Relaxed structures from a DFT study of ZrCl4 adsorbed on α-quartz SiO2(0001) with 9.7 geminal silanols per nm²

They can include metastable forms and reference structures, such as a clean host or a free molecule. Learned potentials proposed many of the starting structures, and made any amorphous part.

A slab (Cl4H28O84Si35Zr), relaxed in r2SCAN+rVV10 with the first 56 atoms held:
152
Lattice="12.8783 0 0 -6.4392 11.153 0 0 0 30" pbc="T T F"
O 4.898 0.035 5
H 0.004 0.703 5.009
O 0.299 1.628 5
H 8.283 2.296 5.009
O 8.578 3.221 5
H 3.683 3.89 5.009
O 3.978 4.815 5
H -0.916 5.483 5.009
O -0.621 6.408 5
H 7.363 7.076 5.009
O 7.658 8.001 5
H 2.764 8.669 5.009
O 3.058 9.595 5
H -1.836 10.263 5.009
H 6.634 0.006 5.192
H 2.035 1.599 5.192
H 10.314 3.192 5.192
H 5.714 4.786 5.192
H 1.115 6.379 5.192
H -3.485 7.972 5.192
H 4.794 9.565 5.192
O 7.541 0.274 5.441
O 2.942 1.867 5.441
O -1.658 3.46 5.441
O 6.621 5.053 5.441
O 2.022 6.647 5.441
O -2.578 8.24 5.441
O 5.701 9.833 5.441
Si 4.106 0.968 6.098
Si -0.493 2.562 6.098
Si 7.786 4.155 6.098
Si 3.187 5.748 6.098
Si -1.413 7.341 6.098
Si 6.866 8.935 6.098
Si 2.267 10.528 6.098
O 9.677 0.513 6.697
O 5.077 2.107 6.697
O 0.478 3.7 6.697
O 8.757 5.293 6.697
O 4.157 6.887 6.697
O -0.442 8.48 6.697
O -5.042 10.073 6.697
O -0.869 1.538 7.291
O 7.41 3.131 7.291
O 2.81 4.724 7.291
O -1.789 6.317 7.291
O 6.49 7.911 7.291
O 1.891 9.504 7.291
O -2.709 11.097 7.291
Si 10.744 0.739 7.89
Si 6.144 2.333 7.89
Si 1.545 3.926 7.89
Si -3.054 5.519 7.89
Si 5.224 7.113 7.89
Si 0.625 8.706 7.89
Si -3.974 10.299 7.89
O 6.614 0.913 8.486
O 2.033 2.505 8.466
O 10.304 4.104 8.488
O 5.701 5.691 8.477
O 1.094 7.286 8.493
O -3.502 8.881 8.491
O 4.777 10.47 8.485
O 10.076 1.579 9.098
O 5.464 3.164 9.097
O 0.865 4.754 9.1
O 9.139 6.359 9.093
O 4.539 7.939 9.093
O -0.063 9.542 9.091
O -4.644 11.136 9.1
Si 1.753 1.485 9.685
Si 10.039 3.073 9.704
Si 5.424 4.662 9.69
Si 0.812 6.25 9.701
Si -3.776 7.851 9.706
Si 4.486 9.434 9.691
Si -0.102 11.034 9.698
O 0.299 1.709 10.341
O 3.017 9.634 10.331
O 4.888 0.101 10.377
O 8.581 3.278 10.368
O 3.968 4.873 10.355
O -0.64 6.457 10.373
O 7.654 8.082 10.386
O 7.47 0.111 10.826
O 2.889 1.739 10.809
O -1.696 3.318 10.824
O 6.563 4.895 10.812
O 1.945 6.47 10.835
O -2.637 8.079 10.831
O 5.609 9.655 10.832
Si 4.162 1.024 11.487
Si -0.414 2.597 11.487
Si 7.859 4.208 11.476
Si 3.257 5.797 11.475
Si -1.346 7.384 11.5
Si 6.908 8.985 11.503
Si 2.334 10.565 11.466
O 9.854 0.49 11.962
O 8.913 5.304 12
O 4.309 6.897 11.994
O -0.277 8.474 12.015
O 5.209 2.116 12.052
O 0.668 3.646 12.07
O -4.958 10.114 12.055
O -0.87 1.706 12.738
O 3.661 0.176 12.763
O 7.396 3.356 12.768
O 2.836 4.929 12.78
O -1.791 6.535 12.798
O 6.48 8.117 12.797
O 1.907 9.719 12.772
Si 10.764 0.83 13.266
Si 6.2 2.417 13.3
Si 1.576 4.084 13.325
Si -3.037 5.629 13.293
Si 5.225 7.227 13.292
Si 0.663 8.827 13.288
Si -3.971 10.396 13.306
O 5.09 10.721 13.939
O 6.972 1.166 13.959
O -2.31 4.365 13.981
O 5.968 5.957 13.969
O 1.416 7.579 13.988
O -3.219 9.133 13.953
O 2.322 2.82 14.115
H 3.294 2.918 14.057
H 6.56 0.309 14.206
H 8.864 1.499 14.231
H 10.163 3.506 14.204
H 0.996 6.73 14.229
H -3.628 8.273 14.183
H 4.668 9.88 14.203
O 9.817 1.702 14.267
O 0.695 5 14.331
H 5.53 5.14 14.261
H 7.981 6.334 14.322
O 8.932 6.532 14.313
H 3.358 7.921 14.32
O 4.315 8.105 14.323
O -0.212 9.745 14.316
H -5.903 11.084 14.254
O 1.502 0.046 14.412
O 5.287 3.267 14.385
H -1.164 9.574 14.393
H -0.217 4.707 14.499
H 5.185 2.838 15.25
Cl 4.199 0.71 15.786
Cl -0.329 2.292 15.77
Zr 1.918 1.552 16.137
Cl 2.713 3.487 17.234
Cl 1.406 0.053 17.852

A slab (Cl4H28O84Si35Zr), relaxed in r2SCAN+rVV10 with the first 56 atoms held:
152
Lattice="12.8783 0 0 -6.4392 11.153 0 0 0 30" pbc="T T F"
O 4.898 0.035 5
H 0.004 0.703 5.009
O 0.299 1.628 5
H 8.283 2.296 5.009
O 8.578 3.221 5
H 3.683 3.89 5.009
O 3.978 4.815 5
H -0.916 5.483 5.009
O -0.621 6.408 5
H 7.363 7.076 5.009
O 7.658 8.001 5
H 2.764 8.669 5.009
O 3.058 9.595 5
H -1.836 10.263 5.009
H 6.634 0.006 5.192
H 2.035 1.599 5.192
H 10.314 3.192 5.192
H 5.714 4.786 5.192
H 1.115 6.379 5.192
H -3.485 7.972 5.192
H 4.794 9.565 5.192
O 7.541 0.274 5.441
O 2.942 1.867 5.441
O -1.658 3.46 5.441
O 6.621 5.053 5.441
O 2.022 6.647 5.441
O -2.578 8.24 5.441
O 5.701 9.833 5.441
Si 4.106 0.968 6.098
Si -0.493 2.562 6.098
Si 7.786 4.155 6.098
Si 3.187 5.748 6.098
Si -1.413 7.341 6.098
Si 6.866 8.935 6.098
Si 2.267 10.528 6.098
O 9.677 0.513 6.697
O 5.077 2.107 6.697
O 0.478 3.7 6.697
O 8.757 5.293 6.697
O 4.157 6.887 6.697
O -0.442 8.48 6.697
O -5.042 10.073 6.697
O -0.869 1.538 7.291
O 7.41 3.131 7.291
O 2.81 4.724 7.291
O -1.789 6.317 7.291
O 6.49 7.911 7.291
O 1.891 9.504 7.291
O -2.709 11.097 7.291
Si 10.744 0.739 7.89
Si 6.144 2.333 7.89
Si 1.545 3.926 7.89
Si -3.054 5.519 7.89
Si 5.224 7.113 7.89
Si 0.625 8.706 7.89
Si -3.974 10.299 7.89
O 6.606 0.912 8.492
O 2.025 2.508 8.482
O 10.292 4.096 8.483
O 5.702 5.696 8.487
O 1.101 7.286 8.482
O -3.496 8.881 8.487
O 4.778 10.47 8.479
O 10.063 1.57 9.095
O 5.466 3.169 9.095
O 0.867 4.763 9.095
O 9.149 6.352 9.096
O 4.538 7.944 9.093
O -0.05 9.542 9.099
O -4.652 11.137 9.095
Si 1.754 1.48 9.698
Si 10.018 3.066 9.697
Si 5.427 4.663 9.698
Si 0.83 6.258 9.699
Si -3.769 7.846 9.697
Si 4.496 9.44 9.691
Si -0.093 11.035 9.709
O 4.899 0.082 10.403
O 0.303 1.703 10.371
O 8.564 3.27 10.37
O 3.973 4.875 10.368
O -0.622 6.476 10.371
O 7.648 8.05 10.355
O 3.046 9.655 10.364
O 7.495 0.13 10.821
O 2.896 1.713 10.818
O -1.721 3.304 10.818
O 6.564 4.893 10.825
O 1.972 6.496 10.819
O -2.636 8.08 10.827
O 5.637 9.671 10.813
Si 4.175 1.019 11.507
Si -0.411 2.642 11.478
Si 7.86 4.204 11.488
Si 3.27 5.811 11.483
Si -1.334 7.401 11.492
Si 6.935 8.982 11.464
Si 2.353 10.596 11.483
O 9.876 0.525 11.99
O 5.235 2.104 12.044
O 0.634 3.763 11.976
O 8.931 5.296 11.995
O 4.341 6.896 12.002
O -0.273 8.498 12.01
O -4.878 10.092 11.96
O 3.688 0.183 12.805
O -0.84 1.798 12.788
O 7.414 3.369 12.797
O 2.816 4.965 12.785
O -1.777 6.543 12.788
O 6.51 8.154 12.783
O 1.905 9.761 12.79
Si -3.93 10.337 13.247
Si 10.804 0.874 13.275
Si 6.176 2.467 13.316
Si 1.531 4.122 13.279
Si -3.022 5.637 13.282
Si 5.261 7.257 13.291
Si 0.66 8.857 13.289
O -3.149 9.08 13.881
O 5.15 10.762 13.927
O 6.929 1.222 14.019
O 2.209 2.844 14.018
O -2.268 4.384 13.975
O 6 6.01 14.005
O 1.41 7.607 13.988
H -3.574 8.236 14.149
H -5.921 10.958 14.123
H 6.517 0.361 14.236
H 10.207 3.526 14.206
H 5.591 5.146 14.21
H 0.985 6.752 14.201
H 4.739 9.902 14.158
H 8.93 1.536 14.314
O 9.885 1.727 14.319
O 5.278 3.385 14.332
H -0.343 4.82 14.282
O 0.611 5.021 14.284
H 7.997 6.351 14.337
O 8.954 6.528 14.313
H 3.39 7.987 14.288
O 4.345 8.176 14.287
H -1.191 9.561 14.345
O -0.24 9.758 14.313
H 4.336 3.163 14.393
O -4.964 11.003 14.372
H 1.656 2.36 14.649
Cl 3.893 0.347 16.216
Cl 0.173 1.735 16.366
Cl 7.219 8.844 16.471
Zr -4.812 11.034 16.701
Cl -4.704 11.124 19.03

A slab (Cl4H28O84Si35Zr), relaxed in r2SCAN+rVV10 with the first 56 atoms held:
152
Lattice="12.8783 0 0 -6.4392 11.153 0 0 0 30" pbc="T T F"
O 4.898 0.035 5
H 0.004 0.703 5.009
O 0.299 1.628 5
H 8.283 2.296 5.009
O 8.578 3.221 5
H 3.683 3.89 5.009
O 3.978 4.815 5
H -0.916 5.483 5.009
O -0.621 6.408 5
H 7.363 7.076 5.009
O 7.658 8.001 5
H 2.764 8.669 5.009
O 3.058 9.595 5
H -1.836 10.263 5.009
H 6.634 0.006 5.192
H 2.035 1.599 5.192
H 10.314 3.192 5.192
H 5.714 4.786 5.192
H 1.115 6.379 5.192
H -3.485 7.972 5.192
H 4.794 9.565 5.192
O 7.541 0.274 5.441
O 2.942 1.867 5.441
O -1.658 3.46 5.441
O 6.621 5.053 5.441
O 2.022 6.647 5.441
O -2.578 8.24 5.441
O 5.701 9.833 5.441
Si 4.106 0.968 6.098
Si -0.493 2.562 6.098
Si 7.786 4.155 6.098
Si 3.187 5.748 6.098
Si -1.413 7.341 6.098
Si 6.866 8.935 6.098
Si 2.267 10.528 6.098
O 9.677 0.513 6.697
O 5.077 2.107 6.697
O 0.478 3.7 6.697
O 8.757 5.293 6.697
O 4.157 6.887 6.697
O -0.442 8.48 6.697
O -5.042 10.073 6.697
O -0.869 1.538 7.291
O 7.41 3.131 7.291
O 2.81 4.724 7.291
O -1.789 6.317 7.291
O 6.49 7.911 7.291
O 1.891 9.504 7.291
O -2.709 11.097 7.291
Si 10.744 0.739 7.89
Si 6.144 2.333 7.89
Si 1.545 3.926 7.89
Si -3.054 5.519 7.89
Si 5.224 7.113 7.89
Si 0.625 8.706 7.89
Si -3.974 10.299 7.89
O 6.62 0.912 8.482
O 2.014 2.51 8.499
O 10.291 4.095 8.48
O 5.697 5.694 8.49
O 1.118 7.285 8.46
O -3.51 8.879 8.489
O 4.784 10.475 8.486
O 10.065 1.569 9.097
O 5.449 3.163 9.088
O 0.864 4.767 9.091
O 9.157 6.353 9.101
O 4.555 7.953 9.099
O -0.046 9.533 9.104
O -4.663 11.134 9.092
Si 1.73 1.472 9.705
Si 10.014 3.065 9.694
Si 5.403 4.656 9.694
Si 0.831 6.267 9.681
Si -3.774 7.847 9.704
Si 4.528 9.447 9.706
Si -0.095 11.033 9.693
O 8.55 3.258 10.349
O -0.621 6.516 10.333
O 4.886 0.083 10.353
O 0.279 1.689 10.383
O 3.946 4.878 10.353
O 7.647 8.029 10.378
O 3.079 9.66 10.391
O 7.482 0.117 10.819
O 2.865 1.681 10.838
O -1.73 3.31 10.82
O 6.527 4.857 10.837
O 1.959 6.513 10.811
O -2.634 8.107 10.823
O 5.683 9.689 10.815
Si 4.166 0.988 11.482
Si -0.431 2.634 11.491
Si 7.835 4.17 11.476
Si 3.253 5.82 11.473
Si -1.343 7.397 11.478
Si 6.953 8.967 11.499
Si 2.343 10.592 11.486
O 9.82 0.549 12.019
O 5.23 2.086 11.994
O 0.633 3.731 11.999
O 8.88 5.266 11.997
O 4.322 6.911 11.98
O -4.805 9.987 12.044
O -0.304 8.483 12.071
O -1.808 6.484 12.712
O 3.752 0.118 12.776
O -0.888 1.808 12.802
O 7.398 3.292 12.771
O 2.805 4.988 12.778
O 6.465 8.163 12.805
O 1.866 9.764 12.79
Si 10.758 0.891 13.3
Si 6.077 2.531 13.292
Si 1.566 4.078 13.282
Si -3.08 5.672 13.273
Si 5.21 7.269 13.291
Si 0.664 8.82 13.32
Si -3.956 10.454 13.34
O 2.34 2.827 13.954
O 5.954 6.029 14.007
O 1.436 7.591 14.01
O 5.07 10.784 13.975
O -2.414 4.439 14.064
H 0.568 0.025 14.246
O 1.517 0.247 14.243
O 6.652 1.286 14.203
H 1.932 1.976 14.211
O 5.155 3.495 14.224
H 10.071 3.563 14.23
H 5.533 5.167 14.205
H 7.913 6.482 14.193
O 8.865 6.69 14.162
H -3.657 8.304 14.201
O -3.287 9.233 14.229
H 4.66 9.92 14.19
H -0.117 10.69 14.205
O 9.855 1.776 14.339
H 4.206 3.263 14.27
O 0.689 4.968 14.326
H 1.012 6.751 14.282
H 3.34 7.966 14.319
O 4.29 8.181 14.284
H 8.917 1.556 14.415
H -0.266 4.811 14.396
O -0.226 9.73 14.394
H 6.115 1.214 15.023
Cl -1.255 7.086 15.717
Cl 4.258 0.647 15.891
Zr -1.8 9.377 16.143
Cl -3.7 8.981 17.451
Cl -0.119 9.717 17.74

A slab (H28O84Si35), relaxed in r2SCAN+rVV10 with the first 56 atoms held:
147
Lattice="12.8783 0 0 -6.4392 11.153 0 0 0 26" pbc="T T F"
O 4.898 0.035 5
H 0.004 0.703 5.009
O 0.299 1.628 5
H 8.283 2.296 5.009
O 8.578 3.221 5
H 3.683 3.89 5.009
O 3.978 4.815 5
H -0.916 5.483 5.009
O -0.621 6.408 5
H 7.363 7.076 5.009
O 7.658 8.001 5
H 2.764 8.669 5.009
O 3.058 9.595 5
H -1.836 10.263 5.009
H 6.634 0.006 5.192
H 2.035 1.599 5.192
H 10.314 3.192 5.192
H 5.714 4.786 5.192
H 1.115 6.379 5.192
H -3.485 7.972 5.192
H 4.794 9.565 5.192
O 7.541 0.274 5.441
O 2.942 1.867 5.441
O -1.658 3.46 5.441
O 6.621 5.053 5.441
O 2.022 6.647 5.441
O -2.578 8.24 5.441
O 5.701 9.833 5.441
Si 4.106 0.968 6.098
Si -0.493 2.562 6.098
Si 7.786 4.155 6.098
Si 3.187 5.748 6.098
Si -1.413 7.341 6.098
Si 6.866 8.935 6.098
Si 2.267 10.528 6.098
O 9.677 0.513 6.697
O 5.077 2.107 6.697
O 0.478 3.7 6.697
O 8.757 5.293 6.697
O 4.157 6.887 6.697
O -0.442 8.48 6.697
O -5.042 10.073 6.697
O -0.869 1.538 7.291
O 7.41 3.131 7.291
O 2.81 4.724 7.291
O -1.789 6.317 7.291
O 6.49 7.911 7.291
O 1.891 9.504 7.291
O -2.709 11.097 7.291
Si 10.744 0.739 7.89
Si 6.144 2.333 7.89
Si 1.545 3.926 7.89
Si -3.054 5.519 7.89
Si 5.224 7.113 7.89
Si 0.625 8.706 7.89
Si -3.974 10.299 7.89
O 6.623 0.914 8.481
O 2.018 2.503 8.479
O 10.303 4.101 8.488
O 5.703 5.695 8.486
O 1.098 7.287 8.485
O -3.488 8.884 8.486
O 4.763 10.472 8.495
O 10.065 1.574 9.095
O 5.461 3.166 9.09
O 0.866 4.761 9.096
O 9.153 6.357 9.097
O 4.54 7.95 9.095
O -0.05 9.544 9.097
O -4.666 11.129 9.089
Si 1.733 1.471 9.688
Si 10.018 3.068 9.697
Si 5.415 4.659 9.692
Si 0.83 6.256 9.701
Si -3.757 7.852 9.7
Si 4.499 9.44 9.71
Si -0.092 11.04 9.698
O 0.272 1.689 10.344
O 3.955 4.866 10.343
O 4.896 0.111 10.367
O 8.558 3.279 10.353
O -0.617 6.47 10.384
O 7.664 8.065 10.362
O 3.062 9.653 10.422
O 7.492 0.128 10.815
O 2.86 1.7 10.82
O -1.735 3.292 10.838
O 6.544 4.886 10.828
O 1.975 6.491 10.817
O -2.62 8.087 10.826
O 5.65 9.678 10.821
Si 4.174 1.039 11.479
Si -0.426 2.605 11.476
Si 7.85 4.204 11.474
Si 3.268 5.794 11.476
Si -1.324 7.406 11.502
Si 6.957 9.001 11.474
Si 2.323 10.588 11.518
O 9.814 0.548 12.049
O 5.198 2.182 11.968
O 0.636 3.695 12.004
O 8.909 5.309 11.977
O 4.361 6.865 11.981
O -0.255 8.492 12.027
O -4.868 10.108 11.98
O 3.745 0.19 12.783
O -0.854 1.736 12.774
O 7.421 3.346 12.78
O 2.83 4.931 12.768
O -1.788 6.543 12.789
O 6.519 8.156 12.78
O 1.853 9.788 12.836
Si 10.808 0.812 13.293
Si 6.121 2.504 13.26
Si 1.585 4.035 13.274
Si -3.052 5.66 13.267
Si 5.275 7.244 13.265
Si 0.701 8.747 13.323
Si -3.938 10.436 13.271
O 1.619 7.488 13.802
O 6.616 1.145 13.976
O 2.327 2.786 13.98
O -2.332 4.38 13.962
O 6.017 6.012 14.002
O -3.225 9.171 13.967
O 5.104 10.712 13.994
H 10.089 3.545 14.146
H 1.201 6.674 14.143
H 4.709 9.821 14.142
H 7.551 1.058 14.186
H 1.928 1.912 14.17
H 5.608 5.136 14.172
H 3.382 7.946 14.205
H -3.641 8.312 14.169
O 1.583 0.181 14.293
H 4.284 3.243 14.286
O 5.234 3.451 14.259
H -0.265 4.802 14.277
O 0.696 4.934 14.313
H 7.951 6.351 14.272
O 8.908 6.538 14.292
O 4.339 8.152 14.257
H -5.804 11.118 14.285
O 9.89 1.633 14.399
H -1.101 9.504 14.406
O -0.183 9.252 14.568
H 10.133 1.482 15.317
